Relaxed structures from a DFT study of atomic H adsorbed on bare Ru(0001)

They can include metastable forms and reference structures, such as a clean host or a free molecule. Learned potentials proposed many of the starting structures, and made any amorphous part.

A slab (HRu64), relaxed in rev-vdW-DF2 with the first 32 atoms held:
65
Lattice="10.8452 0 0 -5.4226 9.3922 0 0 0 23.1219" pbc="T T F"
Ru 0 1.565 5.027
Ru 2.711 1.565 5.027
Ru 5.423 1.565 5.027
Ru 8.134 1.565 5.027
Ru -1.356 3.914 5.027
Ru 1.356 3.914 5.027
Ru 4.066 3.914 5.027
Ru 6.779 3.914 5.027
Ru -2.711 6.262 5.027
Ru 0 6.262 5.027
Ru 2.711 6.262 5.027
Ru 5.423 6.262 5.027
Ru -4.066 8.609 5.027
Ru -1.356 8.609 5.027
Ru 1.356 8.609 5.027
Ru 4.066 8.609 5.027
Ru 1.356 0.783 7.164
Ru 4.066 0.783 7.164
Ru 6.779 0.783 7.164
Ru 9.49 0.783 7.164
Ru 0 3.131 7.164
Ru 2.711 3.131 7.164
Ru 5.423 3.131 7.164
Ru 8.134 3.131 7.164
Ru -1.356 5.479 7.164
Ru 1.356 5.479 7.164
Ru 4.066 5.479 7.164
Ru 6.779 5.479 7.164
Ru -2.711 7.827 7.164
Ru 0 7.827 7.164
Ru 2.711 7.827 7.164
Ru 5.423 7.827 7.164
Ru 0.005 1.563 9.3
Ru 2.717 1.563 9.298
Ru 5.428 1.563 9.293
Ru 8.14 1.563 9.292
Ru -1.356 3.914 9.284
Ru 1.361 3.91 9.3
Ru 4.076 3.913 9.288
Ru 6.784 3.91 9.3
Ru -2.705 6.259 9.3
Ru 0.005 6.258 9.292
Ru 2.716 6.257 9.293
Ru 5.426 6.259 9.296
Ru -4.062 8.601 9.288
Ru -1.352 8.607 9.293
Ru 1.36 8.607 9.293
Ru 4.073 8.607 9.293
Ru 1.36 0.765 11.375
Ru 4.08 0.776 11.357
Ru 6.779 0.782 11.355
Ru 9.48 0.777 11.358
Ru -0.015 3.139 11.377
Ru 2.729 3.137 11.375
Ru 5.422 3.127 11.357
Ru 8.137 3.127 11.357
Ru -1.35 5.479 11.357
Ru 1.357 5.49 11.358
Ru 4.067 5.479 11.357
Ru 6.78 5.478 11.359
Ru -2.709 7.828 11.357
Ru 0.001 7.827 11.355
Ru 2.712 7.827 11.354
Ru 5.423 7.828 11.357
H 1.346 2.353 12.441

A slab (HRu64), relaxed in vdW-DF2 with the first 32 atoms held:
65
Lattice="11.1785 0 0 -5.5893 9.6809 0 0 0 23.8326" pbc="T T F"
Ru 0 1.613 5.181
Ru 2.795 1.613 5.181
Ru 5.589 1.613 5.181
Ru 8.384 1.613 5.181
Ru -1.398 4.034 5.181
Ru 1.398 4.034 5.181
Ru 4.191 4.034 5.181
Ru 6.987 4.034 5.181
Ru -2.795 6.455 5.181
Ru 0 6.455 5.181
Ru 2.795 6.455 5.181
Ru 5.589 6.455 5.181
Ru -4.191 8.874 5.181
Ru -1.398 8.874 5.181
Ru 1.398 8.874 5.181
Ru 4.191 8.874 5.181
Ru 1.398 0.807 7.384
Ru 4.191 0.807 7.384
Ru 6.987 0.807 7.384
Ru 9.782 0.807 7.384
Ru 0 3.227 7.384
Ru 2.795 3.227 7.384
Ru 5.589 3.227 7.384
Ru 8.384 3.227 7.384
Ru -1.398 5.647 7.384
Ru 1.398 5.647 7.384
Ru 4.191 5.647 7.384
Ru 6.987 5.647 7.384
Ru -2.795 8.068 7.384
Ru 0 8.068 7.384
Ru 2.795 8.068 7.384
Ru 5.589 8.068 7.384
Ru 0.007 1.61 9.587
Ru 2.801 1.611 9.585
Ru 5.596 1.61 9.578
Ru 8.392 1.61 9.578
Ru -1.396 4.033 9.569
Ru 1.404 4.029 9.587
Ru 4.203 4.033 9.573
Ru 6.994 4.029 9.586
Ru 0.007 6.449 9.578
Ru 2.802 6.449 9.579
Ru -2.787 6.45 9.586
Ru 5.594 6.451 9.582
Ru -4.185 8.865 9.573
Ru -1.392 8.871 9.578
Ru 1.404 8.87 9.578
Ru 4.2 8.871 9.579
Ru 1.403 0.78 11.725
Ru 4.21 0.798 11.703
Ru 6.989 0.804 11.699
Ru 9.77 0.798 11.704
Ru -0.019 3.237 11.728
Ru 2.821 3.237 11.725
Ru 5.588 3.222 11.702
Ru 8.393 3.222 11.702
Ru -1.388 5.643 11.702
Ru 4.193 5.644 11.703
Ru 6.99 5.645 11.705
Ru 1.4 5.661 11.704
Ru -2.792 8.071 11.702
Ru 0.003 8.066 11.699
Ru 2.796 8.066 11.7
Ru 5.592 8.069 11.703
H 1.394 2.422 12.76

A slab (HRu64), relaxed in RPBE with the first 32 atoms held:
65
Lattice="10.939 0 0 -5.4695 9.4735 0 0 0 23.322" pbc="T T F"
Ru 0 1.579 5.07
Ru 2.735 1.579 5.07
Ru 5.47 1.579 5.07
Ru 8.204 1.579 5.07
Ru -1.368 3.947 5.07
Ru 1.368 3.947 5.07
Ru 4.102 3.947 5.07
Ru 6.837 3.947 5.07
Ru -2.735 6.316 5.07
Ru 0 6.316 5.07
Ru 2.735 6.316 5.07
Ru 5.469 6.316 5.07
Ru -4.102 8.684 5.07
Ru -1.368 8.684 5.07
Ru 1.368 8.684 5.07
Ru 4.102 8.684 5.07
Ru 1.368 0.79 7.226
Ru 4.102 0.79 7.226
Ru 6.837 0.79 7.226
Ru 9.572 0.79 7.226
Ru 0 3.158 7.226
Ru 2.735 3.158 7.226
Ru 5.469 3.158 7.226
Ru 8.204 3.158 7.226
Ru -1.368 5.526 7.226
Ru 1.368 5.526 7.226
Ru 4.102 5.526 7.226
Ru 6.837 5.526 7.226
Ru -2.735 7.895 7.226
Ru 0 7.895 7.226
Ru 2.735 7.895 7.226
Ru 5.47 7.895 7.226
Ru 0.008 1.575 9.381
Ru 2.742 1.575 9.379
Ru 5.477 1.575 9.374
Ru 8.213 1.575 9.373
Ru -1.365 3.946 9.366
Ru 1.375 3.943 9.381
Ru 4.114 3.946 9.369
Ru 6.845 3.942 9.381
Ru -2.726 6.311 9.381
Ru 0.008 6.311 9.373
Ru 2.743 6.31 9.374
Ru 5.476 6.312 9.378
Ru -4.095 8.675 9.369
Ru -1.361 8.679 9.374
Ru 1.375 8.68 9.374
Ru 4.111 8.68 9.374
Ru 6.84 0.787 11.448
Ru 5.471 3.154 11.45
Ru -2.731 7.895 11.45
Ru 0.003 7.893 11.448
Ru 2.737 7.893 11.448
Ru 1.373 0.773 11.471
Ru 4.118 0.782 11.45
Ru 9.563 0.782 11.451
Ru -0.008 3.162 11.473
Ru 2.752 3.163 11.471
Ru 8.21 3.153 11.45
Ru -1.359 5.525 11.45
Ru 1.371 5.537 11.451
Ru 4.105 5.525 11.451
Ru 6.841 5.524 11.453
Ru 5.472 7.894 11.451
H 1.365 2.37 12.528
